Relaxed structures: P63/mmc Mg(10-10) on Fm-3m SrSe(100)

6 cells of Mg(10-10) on 5 of SrSe(100), with [1-210] along [001]; the film is strained by −0.5% and −0.5% in the plane and +0.5% along its normal. The learned potential PET-MAD placed the film on the substrate, for up to three pairs of terminations. DFT then relaxed up to 6 Å on each side of the interface, with the rest of the substrate held and the rest of the film rigid, and the same atoms of each slab alone.

The interface (Mg60Se30Sr30), relaxed in r2SCAN+rVV10:
120
Lattice="4.4203 4.4203 0 -13.2608 8.8405 0 0 0 44.8" pbc="T T F"
Se 0.001 0.004 7.217
Se -4.42 4.425 7.217
Se 0.001 4.425 7.217
Se -8.84 8.845 7.217
Se -4.42 8.845 7.217
Sr -2.209 2.214 7.299
Sr 2.212 2.214 7.299
Sr -6.629 6.634 7.299
Sr -2.209 6.634 7.299
Sr -6.629 11.054 7.299
Sr 0.005 0.005 10.336
Sr -4.415 4.425 10.336
Sr 0.005 4.425 10.336
Sr -8.836 8.845 10.336
Sr -4.415 8.845 10.336
Se -2.21 2.214 10.361
Se 2.211 2.214 10.361
Se -6.63 6.634 10.361
Se -2.21 6.634 10.361
Se -6.63 11.054 10.361
Se 0 0 13.472
Sr -2.21 2.21 13.472
Sr 2.21 2.21 13.472
Se -4.42 4.42 13.472
Se 0 4.42 13.472
Sr -6.63 6.63 13.472
Sr -2.21 6.63 13.472
Se -8.841 8.84 13.472
Se -4.42 8.841 13.472
Sr -6.63 11.051 13.472
Sr 0 0 16.598
Se -2.21 2.21 16.598
Se 2.21 2.21 16.598
Sr -4.42 4.42 16.598
Sr 0 4.42 16.598
Se -6.63 6.63 16.598
Se -2.21 6.63 16.598
Sr -8.841 8.84 16.598
Sr -4.42 8.841 16.598
Se -6.63 11.051 16.598
Sr -2.193 2.194 19.72
Sr 2.203 2.215 19.717
Se -4.399 4.399 19.725
Se -0.022 4.443 19.725
Sr -6.626 6.623 19.718
Sr -2.227 6.647 19.721
Se -8.841 8.84 19.69
Se -4.427 8.845 19.706
Sr -6.631 11.05 19.683
Se -8.837 13.254 19.705
Se 2.197 2.217 22.768
Sr -4.416 4.415 22.809
Sr -0.005 4.424 22.807
Se -6.622 6.617 22.771
Sr -8.842 8.84 22.752
Sr -4.459 8.872 22.82
Se -6.631 11.052 22.801
Sr -8.812 13.224 22.82
Se -2.171 2.174 22.881
Se -2.248 6.672 22.883
Mg -6.606 11.09 25.505
Mg -1.578 1.645 25.572
Mg -2.789 7.278 25.575
Mg 0.791 3.701 26.087
Mg -5.158 5.23 26.079
Mg -8.812 8.883 26.183
Mg -8.107 5.896 26.586
Mg -5.816 8.18 26.604
Mg -11.806 9.592 26.585
Mg -9.519 11.88 26.602
Mg -2.181 4.463 26.712
Mg 0.026 6.679 26.714
Mg -0.374 2.599 28.599
Mg 1.891 4.868 28.596
Mg -4 6.335 28.597
Mg -9.962 7.745 28.616
Mg -1.848 8.492 28.593
Mg -7.676 10.033 28.616
Mg -6.981 7.053 29.368
Mg -10.656 10.726 29.367
Mg -3.315 3.388 29.472
Mg -1.061 5.551 29.471
Mg -4.758 9.249 29.474
Mg -8.457 12.949 29.474
Mg -1.45 1.522 31.336
Mg 0.76 3.732 31.336
Mg -5.134 5.205 31.336
Mg -2.924 7.415 31.336
Mg -8.817 8.889 31.336
Mg -6.607 11.099 31.336
Mg -2.187 4.469 32.247
Mg -8.081 5.942 32.247
Mg 0.023 6.679 32.247
Mg -5.87 8.152 32.247
Mg -11.764 9.626 32.247
Mg -9.554 11.836 32.247
Mg -0.343 2.627 34.098
Mg 1.867 4.837 34.098
Mg -4.027 6.311 34.098
Mg -9.92 7.784 34.098
Mg -1.817 8.521 34.098
Mg -7.71 9.994 34.098
Mg -3.291 3.362 34.962
Mg -1.081 5.572 34.962
Mg -6.975 7.046 34.962
Mg -4.765 9.256 34.962
Mg -10.658 10.729 34.962
Mg -8.448 12.939 34.962
Mg -1.448 1.517 36.883
Mg 0.762 3.727 36.883
Mg -5.132 5.2 36.883
Mg -2.922 7.41 36.883
Mg -8.815 8.884 36.883
Mg -6.605 11.094 36.883
Mg -2.184 4.464 37.66
Mg -8.077 5.937 37.66
Mg 0.027 6.674 37.66
Mg -5.867 8.148 37.66
Mg -11.761 9.621 37.66
Mg -9.551 11.831 37.66

The strained slab of P63/mmc Mg(10-10) alone (Mg60), relaxed in r2SCAN+rVV10:
60
Lattice="4.4203 4.4203 0 -13.2608 8.8405 0 0 0 25.6" pbc="T T F"
Mg -1.448 1.521 6.935
Mg 0.761 3.732 6.931
Mg -5.132 5.205 6.933
Mg -2.922 7.416 6.936
Mg -8.815 8.89 6.931
Mg -6.605 11.1 6.934
Mg -2.186 4.467 7.708
Mg -8.078 5.943 7.705
Mg 0.025 6.676 7.71
Mg -5.869 8.152 7.708
Mg -11.761 9.624 7.709
Mg -9.552 11.834 7.707
Mg -0.345 2.628 9.633
Mg 1.865 4.838 9.633
Mg -4.03 6.31 9.631
Mg -9.922 7.785 9.632
Mg -1.821 8.52 9.635
Mg -7.711 9.994 9.631
Mg -3.292 3.365 10.492
Mg -1.083 5.575 10.491
Mg -6.974 7.052 10.493
Mg -4.76 9.259 10.49
Mg -10.658 10.733 10.491
Mg -8.448 12.943 10.489
Mg -1.454 1.522 12.345
Mg 0.756 3.732 12.345
Mg -5.137 5.206 12.345
Mg -2.927 7.416 12.345
Mg -8.821 8.889 12.345
Mg -6.611 11.099 12.345
Mg -2.19 4.469 13.256
Mg -8.084 5.942 13.256
Mg 0.02 6.679 13.256
Mg -5.874 8.152 13.256
Mg -11.768 9.626 13.256
Mg -9.557 11.836 13.256
Mg -0.346 2.627 15.107
Mg 1.864 4.838 15.107
Mg -4.03 6.311 15.107
Mg -9.924 7.784 15.107
Mg -1.82 8.521 15.107
Mg -7.714 9.995 15.107
Mg -3.295 3.362 15.971
Mg -1.085 5.573 15.971
Mg -6.978 7.046 15.971
Mg -4.768 9.256 15.971
Mg -10.662 10.729 15.971
Mg -8.452 12.94 15.971
Mg -1.452 1.517 17.891
Mg 0.759 3.727 17.891
Mg -5.135 5.2 17.891
Mg -2.925 7.411 17.891
Mg -8.819 8.884 17.891
Mg -6.609 11.094 17.891
Mg -2.187 4.464 18.669
Mg -8.081 5.938 18.669
Mg 0.023 6.674 18.669
Mg -5.871 8.148 18.669
Mg -11.764 9.621 18.669
Mg -9.554 11.831 18.669
